Relaxed structures: P63/mmc MnAs(10-10) on Im-3m Cr(100)

5 cells of MnAs(10-10) on 12 of Cr(100), with [2-42-3] along [013]; the film is strained by −0.1% and −1.5% in the plane and +0.9% along its normal. The learned potential PET-MAD placed the film on the substrate, for up to three pairs of terminations. DFT then relaxed up to 6 Å on each side of the interface, with the rest of the substrate held and the rest of the film rigid, and the same atoms of each slab alone.

The interface (40 As, 96 Cr and 40 Mn atoms), relaxed in r2SCAN+rVV10:
176
Lattice="2.9508 8.8523 0 -11.8031 0 0 0 0 38.4" pbc="T T F"
Cr -10.328 1.475 7.057
Cr -7.377 1.475 7.057
Cr -4.426 1.475 7.057
Cr -1.475 1.475 7.057
Cr -7.377 4.426 7.057
Cr -4.426 4.426 7.057
Cr -1.475 4.426 7.057
Cr 1.475 4.426 7.057
Cr -7.377 7.377 7.057
Cr -4.426 7.377 7.057
Cr -1.475 7.377 7.057
Cr 1.475 7.377 7.057
Cr -8.852 0 8.532
Cr -5.902 0 8.532
Cr -2.951 0 8.532
Cr 0 0 8.532
Cr -8.852 2.951 8.532
Cr -5.902 2.951 8.532
Cr -2.951 2.951 8.532
Cr 0 2.951 8.532
Cr -8.852 5.902 8.532
Cr -5.902 5.902 8.532
Cr -2.951 5.902 8.532
Cr 0 5.902 8.532
Cr -10.328 1.475 10.008
Cr -7.377 1.475 10.008
Cr -4.426 1.475 10.008
Cr -1.475 1.475 10.008
Cr -7.377 4.426 10.008
Cr -4.426 4.426 10.008
Cr -1.475 4.426 10.008
Cr 1.475 4.426 10.008
Cr -7.377 7.377 10.008
Cr -4.426 7.377 10.008
Cr -1.475 7.377 10.008
Cr 1.475 7.377 10.008
Cr -8.852 0 11.483
Cr -5.902 0 11.483
Cr -2.951 0 11.483
Cr 0 0 11.483
Cr -8.852 2.951 11.483
Cr -5.902 2.951 11.483
Cr -2.951 2.951 11.483
Cr 0 2.951 11.483
Cr -8.852 5.902 11.483
Cr -5.902 5.902 11.483
Cr -2.951 5.902 11.483
Cr 0 5.902 11.483
Cr -10.327 1.476 12.949
Cr 1.476 4.426 12.949
Cr 1.477 7.376 12.949
Cr -7.371 1.477 12.964
Cr -4.427 1.477 12.967
Cr -1.477 1.476 12.958
Cr -7.372 4.43 12.968
Cr -4.426 4.426 12.991
Cr -1.48 4.422 12.968
Cr -7.374 7.376 12.957
Cr -4.423 7.375 12.968
Cr -1.48 7.376 12.964
Cr -11.801 0 14.433
Cr -8.847 0.008 14.417
Cr -0.004 2.95 14.436
Cr -8.84 2.956 14.416
Cr -8.847 5.901 14.438
Cr -0.011 5.895 14.411
Cr 0.001 8.844 14.421
Cr -5.9 0 14.463
Cr -2.954 2.947 14.47
Cr -5.901 2.957 14.473
Cr -5.896 5.906 14.471
Cr -2.95 5.896 14.474
Cr -10.329 1.481 15.884
Cr -7.369 1.478 15.932
Cr -4.432 1.466 15.946
Cr -1.458 1.456 15.921
Cr -1.484 4.405 15.95
Cr 1.476 4.425 15.89
Cr -7.392 7.393 15.916
Cr -1.476 7.378 15.934
Cr 1.485 7.367 15.884
Cr -7.374 4.447 15.954
Cr -4.428 4.428 16.03
Cr -4.415 7.388 15.95
Cr -8.864 0.056 17.286
Cr -8.839 2.957 17.294
Cr -0.022 5.886 17.263
Cr 0.046 8.786 17.305
Cr 0.054 2.954 17.441
Cr -11.788 0 17.49
Cr -2.92 2.849 17.473
Cr -5.963 2.934 17.482
Cr -8.918 5.895 17.471
Cr -2.898 5.927 17.498
Cr -5.951 6.015 17.478
Cr -5.878 0.007 17.598
As -4.466 4.435 18.984
As -3.337 1.049 19.373
As -10.036 2.626 19.367
As 1.054 6.268 19.362
As -5.811 7.828 19.406
Mn -7.88 1.33 20.121
Mn -1.149 7.525 20.106
Mn -3.786 6.645 20.346
Mn -10.601 0.417 20.425
Mn -5.269 2.263 20.394
Mn -2.599 3.209 20.432
Mn 0.05 4.104 20.422
Mn -9.079 4.784 20.443
Mn -6.453 5.644 20.419
Mn 1.547 8.5 20.383
As -5.995 0.01 21.327
As -0.695 1.825 21.414
As -7.191 3.474 21.413
As -1.859 5.403 21.394
As -8.358 7.068 21.42
As -9.199 0.897 22.476
As -3.933 2.682 22.523
As -5.109 6.199 22.508
As 0.163 7.986 22.459
As 1.379 4.444 22.558
Mn -4.679 0.458 23.539
Mn -4.362 8.418 23.541
Mn -2.018 1.333 23.559
Mn 0.651 2.206 23.56
Mn -8.503 3.097 23.58
Mn -5.854 3.993 23.571
Mn -3.188 4.894 23.566
Mn -0.542 5.789 23.57
Mn 2.107 6.681 23.56
Mn -7.023 7.545 23.555
As -0.095 0.015 24.644
As -6.587 1.785 24.644
As -1.275 3.556 24.644
As -7.767 5.326 24.644
As -2.455 7.097 24.644
As -3.341 0.9 25.732
As -9.832 2.671 25.732
As -4.521 4.441 25.732
As 0.79 6.212 25.732
As -5.701 7.982 25.732
Mn -10.57 0.458 26.821
Mn -7.914 1.343 26.821
Mn -5.259 2.228 26.821
Mn -2.603 3.113 26.821
Mn 0.053 3.998 26.821
Mn -9.095 4.884 26.821
Mn -6.439 5.769 26.821
Mn -3.783 6.654 26.821
Mn -1.128 7.539 26.821
Mn 1.528 8.425 26.821
As -5.997 0.015 27.909
As -0.685 1.785 27.909
As -7.177 3.556 27.909
As -1.865 5.326 27.909
As -8.357 7.097 27.909
As -9.242 0.9 28.997
As -3.931 2.671 28.997
As 1.381 4.441 28.997
As -5.111 6.212 28.997
As 0.2 7.982 28.997
Mn -4.669 0.458 30.085
Mn -2.013 1.343 30.085
Mn 0.643 2.228 30.085
Mn -8.505 3.113 30.085
Mn -5.849 3.998 30.085
Mn -3.193 4.884 30.085
Mn -0.538 5.769 30.085
Mn 2.118 6.654 30.085
Mn -7.029 7.539 30.085
Mn -4.373 8.425 30.085
As -0.095 0.015 31.173
As -6.587 1.785 31.173
As -1.275 3.556 31.173
As -7.767 5.326 31.173
As -2.455 7.097 31.173

The strained slab of P63/mmc MnAs(10-10) alone (40 As and 40 Mn atoms), relaxed in r2SCAN+rVV10:
80
Lattice="2.9508 8.8523 0 -11.8031 0 0 0 0 25.6" pbc="T T F"
As -3.264 0.892 6.845
As -9.755 2.663 6.845
As -4.444 4.433 6.845
As 0.868 6.204 6.845
As -5.624 7.974 6.845
Mn -10.444 0.467 7.947
Mn -7.886 1.317 7.949
Mn -5.133 2.238 7.947
Mn -2.575 3.087 7.949
Mn 0.178 4.008 7.947
Mn -9.066 4.858 7.949
Mn -6.313 5.779 7.947
Mn -3.755 6.628 7.949
Mn -1.002 7.549 7.947
Mn 1.556 8.399 7.949
As -5.919 0.007 8.931
As -0.608 1.777 8.931
As -7.1 3.548 8.931
As -1.788 5.318 8.931
As -8.28 7.089 8.931
As -9.166 0.892 10.132
As -3.854 2.662 10.132
As 1.457 4.433 10.132
As -5.035 6.203 10.132
As 0.277 7.974 10.132
Mn -4.597 0.447 11.161
Mn -1.931 1.338 11.16
Mn 0.714 2.217 11.161
Mn -8.422 3.108 11.16
Mn -5.778 3.987 11.161
Mn -3.111 4.879 11.16
Mn -0.466 5.758 11.161
Mn 2.201 6.649 11.16
Mn -6.958 7.528 11.161
Mn -4.291 8.419 11.16
As -0.018 0.007 12.256
As -6.51 1.777 12.256
As -1.198 3.548 12.256
As -7.69 5.318 12.256
As -2.379 7.089 12.256
As -3.264 0.892 13.344
As -9.756 2.663 13.344
As -4.444 4.433 13.344
As 0.867 6.204 13.344
As -5.625 7.974 13.344
Mn -10.493 0.449 14.432
Mn -7.838 1.335 14.432
Mn -5.182 2.22 14.432
Mn -2.526 3.105 14.432
Mn 0.129 3.99 14.432
Mn -9.018 4.876 14.432
Mn -6.362 5.761 14.432
Mn -3.707 6.646 14.432
Mn -1.051 7.531 14.432
Mn 1.605 8.416 14.432
As -5.92 0.007 15.52
As -0.608 1.777 15.52
As -7.1 3.548 15.52
As -1.789 5.318 15.52
As -8.28 7.089 15.52
As -9.166 0.892 16.608
As -3.854 2.663 16.608
As 1.457 4.433 16.608
As -5.034 6.204 16.608
As 0.277 7.974 16.608
Mn -4.592 0.449 17.697
Mn -1.936 1.335 17.697
Mn 0.719 2.22 17.697
Mn -8.428 3.105 17.697
Mn -5.772 3.99 17.697
Mn -3.116 4.876 17.697
Mn -0.461 5.761 17.697
Mn 2.195 6.646 17.697
Mn -6.952 7.531 17.697
Mn -4.297 8.416 17.697
As -0.018 0.007 18.785
As -6.51 1.777 18.785
As -1.198 3.548 18.785
As -7.69 5.318 18.785
As -2.379 7.089 18.785
